Relaxed structures: P21/m MoTe2(001) on R-3m NaHoS2(0001)

6 cells of MoTe2(001) on 10 of NaHoS2(0001), with [010] along [1-100]; the film is strained by +3.5% and −2.6% in the plane and +0.1% along its normal. The learned potential PET-MAD placed the film on the substrate, for up to three pairs of terminations. DFT then relaxed up to 6 Å on each side of the interface, with the rest of the substrate held and the rest of the film rigid, and the same atoms of each slab alone.

The interface (30 Ho, 24 Mo, 30 Na, 60 S and 48 Te atoms), relaxed in r2SCAN+rVV10:
192
Lattice="-5.8987 -3.4056 0 9.8311 -17.028 0 0 0 46.08" pbc="T T F"
Na 5.87 -17.044 6.786
Na 3.904 -13.639 6.786
Na 1.938 -10.233 6.786
Na -0.028 -6.827 6.786
Na -1.995 -3.422 6.786
S 5.888 -14.764 8.143
S 3.921 -11.358 8.143
S 1.955 -7.953 8.143
S -0.011 -4.547 8.143
S -1.977 -1.142 8.143
S 3.937 -18.158 8.2
S 1.971 -14.753 8.2
S 0.005 -11.347 8.2
S -1.961 -7.942 8.2
S -3.927 -4.536 8.2
Ho 3.911 -15.905 9.727
Ho 7.882 -15.885 9.668
Ho 1.944 -12.499 9.727
Ho 5.915 -12.48 9.668
Ho -0.022 -9.094 9.727
Ho 3.949 -9.074 9.668
Ho -1.988 -5.688 9.727
Ho 1.983 -5.668 9.668
Ho -3.954 -2.283 9.727
Ho 0.017 -2.263 9.668
S 5.918 -17.015 11.217
S 3.952 -13.609 11.217
S 7.844 -13.634 11.22
S 1.986 -10.204 11.217
S 5.877 -10.228 11.22
S 0.019 -6.798 11.217
S 3.911 -6.823 11.22
S -1.947 -3.392 11.217
S 1.945 -3.417 11.22
S -0.021 -0.011 11.22
Na 3.932 -18.163 12.998
Na 1.966 -14.758 12.998
Na 5.899 -14.758 12.998
Na 0 -11.352 12.998
Na 3.932 -11.352 12.998
Na -1.966 -7.946 12.998
Na 1.966 -7.946 12.998
Na -3.932 -4.541 12.998
Na 0 -4.541 12.998
Na -1.966 -1.135 12.998
S 3.933 -15.893 14.767
S 7.865 -15.893 14.767
S 1.966 -12.487 14.767
S 5.899 -12.487 14.767
S 0 -9.082 14.767
S 3.933 -9.082 14.767
S -1.966 -5.676 14.767
S 1.966 -5.676 14.767
S -3.932 -2.27 14.767
S 0 -2.27 14.767
Ho 5.899 -17.028 16.273
Ho 3.932 -13.622 16.273
Ho 7.865 -13.622 16.273
Ho 1.966 -10.217 16.273
Ho 5.899 -10.217 16.273
Ho 0 -6.811 16.273
Ho 3.932 -6.811 16.273
Ho -1.966 -3.406 16.273
Ho 1.966 -3.406 16.273
Ho 0 0 16.273
S 3.932 -18.163 17.779
S 1.966 -14.758 17.779
S 5.899 -14.758 17.779
S 0 -11.352 17.779
S 3.932 -11.352 17.779
S -1.966 -7.946 17.779
S 1.966 -7.946 17.779
S -3.932 -4.541 17.779
S 0 -4.541 17.779
S -1.966 -1.135 17.779
Na 3.932 -15.893 19.548
Na 7.865 -15.893 19.548
Na 1.966 -12.487 19.548
Na 5.899 -12.487 19.548
Na 0 -9.082 19.548
Na 3.932 -9.082 19.548
Na -1.966 -5.676 19.548
Na 1.966 -5.676 19.548
Na -3.932 -2.27 19.548
Na 0 -2.27 19.548
S 3.947 -20.423 21.315
S 1.979 -17.023 21.32
S 5.881 -17.034 21.317
S 0.022 -13.62 21.313
S 3.921 -13.638 21.316
S -1.95 -10.201 21.317
S 1.958 -10.224 21.313
S -3.916 -6.803 21.322
S -0.015 -6.816 21.319
S -1.979 -3.414 21.318
Ho 7.881 -18.149 22.805
Ho 5.917 -14.751 22.823
Ho -0.016 -11.365 22.839
Ho 3.959 -11.35 22.804
Ho 1.987 -7.931 22.809
Ho 0.019 -4.529 22.821
Ho 3.908 -18.172 22.855
Ho 1.952 -14.778 22.86
Ho -1.984 -7.952 22.863
Ho -3.951 -4.553 22.852
S 5.891 -19.293 24.318
S 3.951 -15.889 24.349
S 7.861 -15.901 24.317
S 1.976 -12.499 24.324
S 5.894 -12.493 24.314
S 0.009 -9.078 24.331
S 3.939 -9.085 24.291
S 1.963 -5.678 24.311
S -0.007 -2.264 24.308
S -1.954 -5.662 24.35
Na 1.987 -10.243 25.687
Na 5.938 -17.069 25.805
Na 3.95 -13.596 25.817
Na 0.033 -6.808 25.797
Na -1.997 -3.334 25.755
Te 3.461 -16.553 28.251
Te 6.42 -14.83 28.257
Te 0.181 -10.861 28.342
Te -3.068 -5.229 28.308
Te -0.1 -3.541 28.317
Te 3.144 -9.14 28.361
Te 6.573 -18.509 28.829
Te 9.519 -16.806 28.81
Te 6.228 -11.102 28.842
Te 3.275 -12.796 28.874
Te 0.007 -7.141 28.941
Te 2.965 -5.449 28.894
Mo 5.294 -16.309 30.21
Mo 8.252 -14.611 30.207
Mo 2.02 -10.63 30.294
Mo 4.982 -8.935 30.286
Mo -1.259 -4.957 30.285
Mo 1.7 -3.255 30.269
Mo 2.628 -15.087 30.381
Mo 5.578 -13.381 30.386
Mo -3.931 -3.731 30.395
Mo -0.976 -2.028 30.394
Mo -0.654 -9.407 30.463
Mo 2.301 -7.695 30.47
Te 4.634 -18.566 31.756
Te 7.587 -16.863 31.752
Te 1.374 -12.915 31.804
Te 4.325 -11.207 31.805
Te -1.925 -7.211 31.833
Te 1.032 -5.499 31.834
Te 4.463 -14.86 32.335
Te 7.416 -13.158 32.334
Te 1.184 -9.179 32.417
Te 4.141 -7.484 32.417
Te -2.118 -3.461 32.366
Te 0.838 -1.769 32.362
Te 6.391 -18.195 35.404
Te 9.34 -16.492 35.404
Te 3.114 -12.518 35.404
Te 6.063 -10.816 35.404
Te -0.163 -6.843 35.404
Te 2.786 -5.14 35.404
Te 3.286 -16.224 36.012
Te 6.235 -14.521 36.012
Te 0.009 -10.548 36.012
Te 2.958 -8.845 36.012
Te -3.268 -4.872 36.012
Te -0.319 -3.17 36.012
Mo 4.556 -18.425 37.355
Mo 7.505 -16.722 37.355
Mo 1.279 -12.749 37.355
Mo 4.228 -11.046 37.355
Mo -1.998 -7.073 37.355
Mo 0.951 -5.37 37.355
Mo 3.941 -13.95 37.537
Mo 6.89 -12.247 37.537
Mo 0.663 -8.274 37.537
Mo 3.613 -6.571 37.537
Mo -2.614 -2.598 37.537
Mo 0.336 -0.895 37.537
Te 5.21 -16.151 38.909
Te 8.16 -14.448 38.909
Te 1.933 -10.475 38.909
Te 4.883 -8.772 38.909
Te -1.344 -4.799 38.909
Te 1.605 -3.096 38.909
Te 2.104 -14.175 39.486
Te 5.053 -12.473 39.486
Te -1.173 -8.499 39.486
Te 1.776 -6.796 39.486
Te -4.45 -2.823 39.486
Te -1.501 -1.121 39.486

The strained slab of P21/m MoTe2(001) alone (24 Mo and 48 Te atoms), relaxed in r2SCAN+rVV10:
72
Lattice="-5.8987 -3.4056 0 9.8311 -17.028 0 0 0 24" pbc="T T F"
Te 3.508 -16.591 6.284
Te 6.457 -14.888 6.284
Te 0.23 -10.916 6.284
Te 3.18 -9.213 6.284
Te -3.048 -5.241 6.284
Te -0.099 -3.539 6.284
Te 6.594 -18.536 6.846
Te 9.544 -16.836 6.846
Te 3.32 -12.861 6.846
Te 6.269 -11.156 6.844
Te 0.042 -7.185 6.845
Te 2.991 -5.481 6.846
Mo 5.332 -16.344 8.237
Mo 8.281 -14.643 8.236
Mo 2.054 -10.669 8.236
Mo 5.004 -8.967 8.237
Mo -1.223 -4.995 8.237
Mo 1.725 -3.291 8.238
Mo 2.662 -15.123 8.404
Mo 5.61 -13.422 8.404
Mo -0.617 -9.448 8.403
Mo 2.332 -7.745 8.403
Mo -3.897 -3.774 8.404
Mo -0.946 -2.071 8.404
Te 4.671 -18.606 9.776
Te 7.62 -16.903 9.776
Te 1.394 -12.93 9.775
Te 4.342 -11.228 9.775
Te -1.886 -7.255 9.777
Te 1.064 -5.552 9.777
Te 4.49 -14.886 10.358
Te 7.44 -13.185 10.357
Te 1.212 -9.21 10.357
Te 4.161 -7.508 10.357
Te -2.066 -3.537 10.357
Te 0.882 -1.833 10.358
Te 6.455 -18.291 13.413
Te 9.404 -16.588 13.413
Te 3.177 -12.615 13.413
Te 6.127 -10.912 13.413
Te -0.1 -6.939 13.413
Te 2.85 -5.236 13.413
Te 3.349 -16.321 14.022
Te 6.299 -14.618 14.022
Te 0.072 -10.645 14.022
Te 3.022 -8.942 14.022
Te -3.205 -4.969 14.022
Te -0.255 -3.266 14.022
Mo 4.619 -18.521 15.365
Mo 7.569 -16.819 15.365
Mo 1.342 -12.845 15.365
Mo 4.292 -11.143 15.365
Mo -1.935 -7.169 15.365
Mo 1.014 -5.467 15.365
Mo 4.004 -14.046 15.546
Mo 6.953 -12.344 15.546
Mo 0.727 -8.37 15.546
Mo 3.676 -6.668 15.546
Mo -2.55 -2.694 15.546
Mo 0.399 -0.992 15.546
Te 5.274 -16.248 16.918
Te 8.223 -14.545 16.918
Te 1.997 -10.572 16.918
Te 4.946 -8.869 16.918
Te -1.28 -4.896 16.918
Te 1.669 -3.193 16.918
Te 2.167 -14.272 17.496
Te 5.117 -12.569 17.496
Te -1.11 -8.596 17.496
Te 1.84 -6.893 17.496
Te -4.387 -2.92 17.496
Te -1.437 -1.217 17.496

The interface (30 Ho, 24 Mo, 30 Na, 60 S and 48 Te atoms), relaxed in r2SCAN+rVV10:
192
Lattice="-5.8987 -3.4056 0 9.8311 -17.028 0 0 0 46.08" pbc="T T F"
Na 5.87 -17.044 6.785
Na 3.904 -13.639 6.785
Na 1.938 -10.233 6.785
Na -0.028 -6.827 6.785
Na -1.995 -3.422 6.785
S 5.888 -14.764 8.143
S 3.921 -11.358 8.143
S 1.955 -7.953 8.143
S -0.011 -4.547 8.143
S -1.977 -1.142 8.143
S 3.937 -18.158 8.2
S 1.971 -14.753 8.2
S 0.005 -11.347 8.2
S -1.961 -7.942 8.2
S -3.927 -4.536 8.2
Ho 3.911 -15.905 9.727
Ho 7.882 -15.885 9.668
Ho 1.944 -12.499 9.727
Ho 5.915 -12.48 9.668
Ho -0.022 -9.094 9.727
Ho 3.949 -9.074 9.668
Ho -1.988 -5.688 9.727
Ho 1.983 -5.668 9.668
Ho -3.954 -2.283 9.727
Ho 0.017 -2.263 9.668
S 5.918 -17.015 11.217
S 3.952 -13.609 11.217
S 7.844 -13.634 11.22
S 1.986 -10.204 11.217
S 5.877 -10.228 11.22
S 0.019 -6.798 11.217
S 3.911 -6.823 11.22
S -1.947 -3.392 11.217
S 1.945 -3.417 11.22
S -0.021 -0.011 11.22
Na 3.932 -18.163 12.998
Na 1.966 -14.758 12.998
Na 5.899 -14.758 12.998
Na 0 -11.352 12.998
Na 3.932 -11.352 12.998
Na -1.966 -7.946 12.998
Na 1.966 -7.946 12.998
Na -3.932 -4.541 12.998
Na 0 -4.541 12.998
Na -1.966 -1.135 12.998
S 3.933 -15.893 14.767
S 7.865 -15.893 14.767
S 1.966 -12.487 14.767
S 5.899 -12.487 14.767
S 0 -9.082 14.767
S 3.933 -9.082 14.767
S -1.966 -5.676 14.767
S 1.966 -5.676 14.767
S -3.932 -2.27 14.767
S 0 -2.27 14.767
Ho 5.899 -17.028 16.273
Ho 3.932 -13.622 16.273
Ho 7.865 -13.622 16.273
Ho 1.966 -10.217 16.273
Ho 5.899 -10.217 16.273
Ho 0 -6.811 16.273
Ho 3.932 -6.811 16.273
Ho -1.966 -3.406 16.273
Ho 1.966 -3.406 16.273
Ho 0 0 16.273
S 3.932 -18.163 17.778
S 1.966 -14.758 17.778
S 5.899 -14.758 17.778
S 0 -11.352 17.778
S 3.932 -11.352 17.778
S -1.966 -7.946 17.778
S 1.966 -7.946 17.778
S -3.932 -4.541 17.778
S 0 -4.541 17.778
S -1.966 -1.135 17.778
Na 3.932 -15.893 19.548
Na 7.865 -15.893 19.548
Na 1.966 -12.487 19.548
Na 5.899 -12.487 19.548
Na 0 -9.082 19.548
Na 3.932 -9.082 19.548
Na -1.966 -5.676 19.548
Na 1.966 -5.676 19.548
Na -3.932 -2.27 19.548
Na 0 -2.27 19.548
S 1.985 -17.024 21.315
S 5.884 -17.042 21.317
S 0.01 -13.607 21.312
S 3.918 -13.629 21.312
S -1.958 -10.21 21.318
S 1.944 -10.22 21.315
S -3.92 -6.807 21.314
S -0.017 -6.826 21.315
S -5.887 -3.399 21.32
S -1.984 -3.415 21.316
Ho 1.942 -14.769 22.838
Ho 5.919 -14.751 22.807
Ho 3.944 -11.334 22.802
Ho 1.978 -7.937 22.821
Ho 0.017 -4.537 22.804
Ho -1.95 -1.129 22.82
Ho 3.916 -18.18 22.862
Ho -0.028 -11.357 22.858
Ho -1.99 -7.967 22.854
Ho -3.958 -4.555 22.851
S 3.937 -15.894 24.329
S 7.858 -15.898 24.309
S 1.956 -12.474 24.322
S 5.893 -12.484 24.293
S 0.009 -9.07 24.35
S 3.922 -9.085 24.311
S -1.971 -5.689 24.315
S 1.953 -5.679 24.317
S -3.918 -2.27 24.35
S -0.004 -2.283 24.309
Na 3.903 -13.606 25.684
Na 5.92 -17.002 25.804
Na 1.999 -10.212 25.823
Na -0.027 -6.758 25.807
Na -1.929 -3.479 25.762
Te -0.933 -9.179 28.245
Te 2.354 -14.857 28.34
Te 2.042 -7.481 28.256
Te -4.222 -3.462 28.299
Te -1.277 -1.734 28.316
Te 5.326 -13.152 28.367
Te 5.176 -9.517 28.841
Te -1.066 -5.513 28.82
Te 1.881 -3.815 28.803
Te 5.493 -16.883 28.932
Te 8.44 -15.165 28.888
Te 2.231 -11.228 28.874
Mo 0.196 -7.717 30.208
Mo 3.146 -6.003 30.207
Mo 3.475 -13.39 30.3
Mo 6.427 -11.67 30.292
Mo -3.082 -2.038 30.283
Mo -0.125 -0.323 30.269
Mo 3.202 -16.316 30.45
Mo -0.079 -10.637 30.371
Mo 2.875 -8.937 30.379
Mo -3.355 -4.965 30.38
Mo -0.403 -3.258 30.381
Mo 6.16 -14.615 30.46
Te -2.094 -7.151 31.75
Te 0.858 -5.446 31.748
Te 4.46 -18.507 31.829
Te 7.423 -16.803 31.832
Te 1.17 -12.798 31.809
Te 4.126 -11.096 31.811
Te 1.042 -9.174 32.328
Te 3.993 -7.468 32.327
Te 4.328 -14.861 32.411
Te 7.277 -13.147 32.409
Te -2.206 -3.548 32.355
Te 0.74 -1.833 32.351
Te 6.265 -18.232 35.388
Te 9.214 -16.53 35.388
Te 2.988 -12.556 35.388
Te 5.937 -10.854 35.388
Te -0.289 -6.88 35.388
Te 2.66 -5.178 35.388
Te 3.146 -16.225 35.993
Te 6.095 -14.522 35.993
Te -0.131 -10.549 35.993
Te 2.818 -8.846 35.993
Te -3.408 -4.873 35.993
Te -0.459 -3.17 35.993
Mo 5.148 -19.699 37.34
Mo 8.097 -17.997 37.34
Mo 1.871 -14.024 37.34
Mo 4.82 -12.321 37.34
Mo -1.406 -8.348 37.34
Mo 1.543 -6.645 37.34
Mo 5.436 -16.795 37.519
Mo 8.386 -15.092 37.519
Mo 2.159 -11.119 37.519
Mo 5.109 -9.416 37.519
Mo -1.118 -5.443 37.519
Mo 1.832 -3.74 37.519
Te 4.17 -14.598 38.889
Te 7.12 -12.896 38.889
Te 0.893 -8.922 38.889
Te 3.843 -7.22 38.889
Te -2.384 -3.246 38.889
Te 0.566 -1.544 38.889
Te 4.326 -18.275 39.469
Te 7.275 -16.572 39.469
Te 1.048 -12.599 39.469
Te 3.998 -10.896 39.469
Te -2.229 -6.923 39.469
Te 0.721 -5.22 39.469

The strained slab of P21/m MoTe2(001) alone (24 Mo and 48 Te atoms), relaxed in r2SCAN+rVV10:
72
Lattice="-5.8987 -3.4056 0 9.8311 -17.028 0 0 0 24" pbc="T T F"
Te 2.34 -14.871 6.418
Te 5.29 -13.168 6.418
Te -0.937 -9.195 6.418
Te 2.013 -7.492 6.418
Te -4.214 -3.519 6.418
Te -1.264 -1.816 6.418
Te 5.484 -16.911 6.976
Te 8.434 -15.208 6.976
Te 2.207 -11.235 6.976
Te 5.157 -9.532 6.976
Te -1.07 -5.559 6.976
Te 1.88 -3.856 6.976
Mo 3.467 -13.417 8.375
Mo 6.416 -11.714 8.375
Mo 0.19 -7.741 8.375
Mo 3.139 -6.038 8.375
Mo -3.087 -2.065 8.375
Mo -0.138 -0.362 8.375
Mo 3.191 -16.344 8.524
Mo 6.14 -14.641 8.524
Mo -0.086 -10.668 8.524
Mo 2.863 -8.965 8.524
Mo -3.363 -4.992 8.524
Mo -0.414 -3.289 8.524
Te 4.45 -18.526 9.906
Te 7.4 -16.823 9.906
Te 1.173 -12.85 9.906
Te 4.123 -11.147 9.906
Te -2.104 -7.174 9.906
Te 0.846 -5.471 9.906
Te 4.322 -14.898 10.482
Te 7.271 -13.195 10.482
Te 1.045 -9.222 10.482
Te 3.994 -7.519 10.482
Te -2.232 -3.546 10.482
Te 0.717 -1.843 10.482
Te 6.288 -18.304 13.412
Te 9.237 -16.602 13.412
Te 3.011 -12.628 13.412
Te 5.96 -10.926 13.412
Te -0.266 -6.952 13.412
Te 2.683 -5.25 13.412
Te 3.168 -16.297 14.017
Te 6.118 -14.594 14.017
Te -0.109 -10.621 14.017
Te 2.841 -8.918 14.017
Te -3.386 -4.945 14.017
Te -0.436 -3.242 14.017
Mo 1.894 -14.095 15.364
Mo 4.843 -12.393 15.364
Mo -1.383 -8.419 15.364
Mo 1.566 -6.717 15.364
Mo -4.66 -2.744 15.364
Mo -1.711 -1.041 15.364
Mo 5.459 -16.867 15.543
Mo 8.408 -15.164 15.543
Mo 2.182 -11.191 15.543
Mo 5.131 -9.488 15.543
Mo -1.095 -5.515 15.543
Mo 1.854 -3.812 15.543
Te 4.193 -14.67 16.913
Te 7.142 -12.967 16.913
Te 0.916 -8.994 16.913
Te 3.865 -7.292 16.913
Te -2.361 -3.318 16.913
Te 0.588 -1.615 16.913
Te 4.348 -18.347 17.494
Te 7.297 -16.644 17.494
Te 1.071 -12.671 17.494
Te 4.02 -10.968 17.494
Te -2.206 -6.995 17.494
Te 0.743 -5.292 17.494
